Relaxed structures: Fm-3m SrF2(111) on P63/mmc YSF(0001)

2 cells of SrF2(111) on 2 of YSF(0001), with [10-1] along [1-210]; the film is strained by −1.4% and −1.4% in the plane and +1.3% along its normal. The learned potential PET-MAD placed the film on the substrate, for up to three pairs of terminations. DFT then relaxed up to 6 Å on each side of the interface, with the rest of the substrate held and the rest of the film rigid, and the same atoms of each slab alone.

The interface (36 F, 12 S, 12 Sr and 12 Y atoms), relaxed in r2SCAN+rVV10:
72
Lattice="2.0133 3.4872 0 -6.04 3.4872 0 0 0 60.48" pbc="T T F"
F -0.243 0.143 7.648
F -4.237 2.468 7.577
Y -4.265 4.778 7.951
S 0.027 4.632 10.52
S -4.038 4.656 10.461
Y -1.958 3.451 11.894
Y 1.96 3.517 11.977
S -4.027 2.325 13.379
S 0 2.325 13.379
F 0 0 16.114
F -2.013 1.162 16.114
Y -4.027 2.325 16.114
Y 0 2.325 16.114
F -2.013 3.487 16.114
F -4.027 4.65 16.114
S -4.027 2.325 18.849
S 0 2.325 18.849
Y 0 0 20.291
Y -2.013 3.487 20.291
S -2.013 1.162 21.733
S -4.027 4.65 21.733
F 0 0 24.468
Y -2.013 1.162 24.468
F -4.027 2.325 24.468
F 0 2.325 24.468
F -2.013 3.487 24.468
Y -4.027 4.65 24.468
S -3.968 4.604 27.182
S -0.078 4.683 27.229
Y 1.986 3.491 28.534
Y -2.001 3.468 28.756
S 0.07 2.272 30.071
S -2.129 5.866 30.155
Y -4.174 4.717 32.016
F -3.801 6.826 32.597
F -2.496 3.751 32.691
F -4.389 4.84 34.214
F -0.204 4.749 34.487
Sr -2.207 3.58 35.13
Sr 1.729 3.632 35.246
F -2.296 5.956 35.991
F -0.208 2.426 36.092
F -2.258 3.609 37.665
F 1.77 3.609 37.717
Sr -2.252 5.931 38.533
Sr -0.248 2.449 38.572
F -4.27 4.771 39.405
F -0.243 4.771 39.405
F -0.243 2.446 41.063
F -2.257 5.934 41.063
Sr -4.27 4.771 41.922
Sr -0.243 4.771 41.922
F -2.257 3.609 42.782
F 1.77 3.609 42.782
F -4.27 4.771 44.44
F -0.243 4.771 44.44
Sr -2.257 3.609 45.3
Sr 1.77 3.609 45.3
F -0.243 2.447 46.159
F -2.257 5.934 46.159
F -2.257 3.609 47.817
F 1.77 3.609 47.817
Sr -0.245 2.447 48.679
Sr -2.258 5.934 48.679
F -4.269 4.773 49.544
F -0.242 4.773 49.544
F -0.24 2.446 51.171
F -2.253 5.934 51.171
Sr -4.268 4.771 52.039
Sr -0.242 4.771 52.039
F -2.253 3.611 52.887
F 1.774 3.611 52.887

The strained slab of Fm-3m SrF2(111) alone (24 F and 12 Sr atoms), relaxed in r2SCAN+rVV10:
36
Lattice="2.0133 3.4872 0 -6.04 3.4872 0 0 0 32" pbc="T T F"
F -4.269 4.769 6.72
F -0.242 4.769 6.72
Sr -2.257 3.608 7.572
Sr 1.769 3.608 7.572
F -0.243 2.446 8.441
F -2.257 5.933 8.441
F -2.258 3.609 10.067
F 1.769 3.609 10.067
Sr -0.246 2.447 10.934
Sr -2.259 5.934 10.934
F -4.272 4.772 11.797
F -0.245 4.772 11.797
F -0.245 2.448 13.455
F -2.258 5.935 13.455
Sr -4.272 4.772 14.315
Sr -0.245 4.772 14.315
F -2.259 3.61 15.174
F 1.768 3.61 15.174
F -4.272 4.772 16.833
F -0.245 4.772 16.833
Sr -2.258 3.61 17.692
Sr 1.768 3.61 17.692
F -0.245 2.448 18.552
F -2.259 5.935 18.552
F -2.258 3.61 20.21
F 1.768 3.61 20.21
Sr -0.246 2.448 21.072
Sr -2.26 5.935 21.072
F -4.27 4.774 21.937
F -0.244 4.774 21.937
F -0.242 2.447 23.564
F -2.255 5.935 23.564
Sr -4.27 4.772 24.431
Sr -0.243 4.772 24.431
F -2.254 3.612 25.28
F 1.772 3.612 25.28
